Relaxed structures: In0.25Ga0.75As0.3125P0.6875/In0.5Al0.5P on GaAs(001)

Each layer is strained to the substrate's lattice, and an alloy is one quasirandom cell.

A superlattice of the two layers (Al12As6Ga17In19P42), relaxed in r2SCAN:
96
Lattice="7.9917 0 0 0 7.9917 0 0 0 33.7779" pbc="T T T"
Ga 0.03 4.008 0.703
Ga 3.965 4.006 0.743
In 0.073 7.971 0.662
Ga 3.92 7.977 0.696
P 6.003 3.998 1.958
P 1.991 4.008 2.126
As 5.905 7.989 2.051
P 2.084 7.981 2.199
Ga 2.012 2.013 3.514
Ga 2.015 5.978 3.509
In 5.986 2.068 3.551
In 5.981 5.924 3.559
P 0.102 2.01 4.946
P 0.116 5.979 4.924
P 3.897 2.021 4.965
P 3.88 5.969 4.959
Ga 0.013 7.976 6.224
Ga 3.981 7.985 6.243
Ga 0.059 4.01 6.268
Ga 3.939 4 6.281
P 5.989 4.075 7.508
P 6.001 7.913 7.523
P 2.004 3.991 7.645
As 1.986 0.014 7.674
Ga 5.978 5.981 8.921
In 6.018 2.01 8.987
Ga 1.969 2.071 9.024
Ga 2.005 5.932 8.981
As 0 5.897 10.337
P 0.104 2.111 10.426
As 3.982 5.987 10.404
As 3.892 2 10.492
In 0.107 0.025 11.825
Ga 0.052 3.98 11.854
Ga 3.964 4.01 11.865
Ga 3.891 7.973 11.863
P 5.998 3.988 13.075
As 5.908 0.007 13.179
P 2.022 4.005 13.272
P 2.088 7.987 13.4
Ga 2.046 2.038 14.689
In 5.966 2.072 14.695
In 5.977 5.92 14.677
Ga 2.036 5.957 14.674
P 0.11 5.893 16.039
P 0.101 2.098 16.059
P 3.904 5.971 16.138
P 3.912 2.019 16.175
Al 0.038 4.008 17.448
Al 3.976 7.974 17.447
Al 3.969 4.012 17.476
In 0.022 7.98 17.472
P 6.002 4.088 18.75
P 1.998 3.996 18.774
P 2.12 0.002 18.872
P 5.878 7.9 18.863
Al 5.964 5.959 20.239
In 2.041 2.031 20.345
In 5.96 2.033 20.271
In 2.036 5.962 20.343
P 7.861 5.992 21.644
P 7.976 1.994 21.775
P 4.139 5.877 21.761
P 4.022 2.103 21.895
Al 4.038 4.03 23.243
In 7.945 4.033 23.243
In 4.04 7.949 23.242
In 7.942 7.949 23.242
P 2.105 4.112 24.604
P 5.878 3.999 24.732
P 1.995 7.883 24.718
P 5.992 0 24.844
In 2.033 2.034 26.081
Al 5.959 2.028 26.085
Al 2.029 5.963 26.071
Al 5.961 5.966 26.078
P 7.984 5.876 27.329
P 7.876 2.108 27.445
P 4.001 6 27.44
P 4.114 1.989 27.558
Al 4.035 4.03 28.79
Al 7.938 4.031 28.808
Al 4.035 7.955 28.834
In 7.938 7.952 28.8
P 2.004 4.002 29.998
P 2.086 7.989 30.141
P 5.967 4.116 30.188
P 5.89 7.874 30.312
In 2.033 2.053 31.588
In 2.029 5.943 31.604
In 5.948 2.036 31.67
Al 5.95 5.954 31.705
P 7.928 5.878 33.022
P 0.032 2.108 33.095
P 4.04 5.968 33.149
P 3.948 2.016 33.221
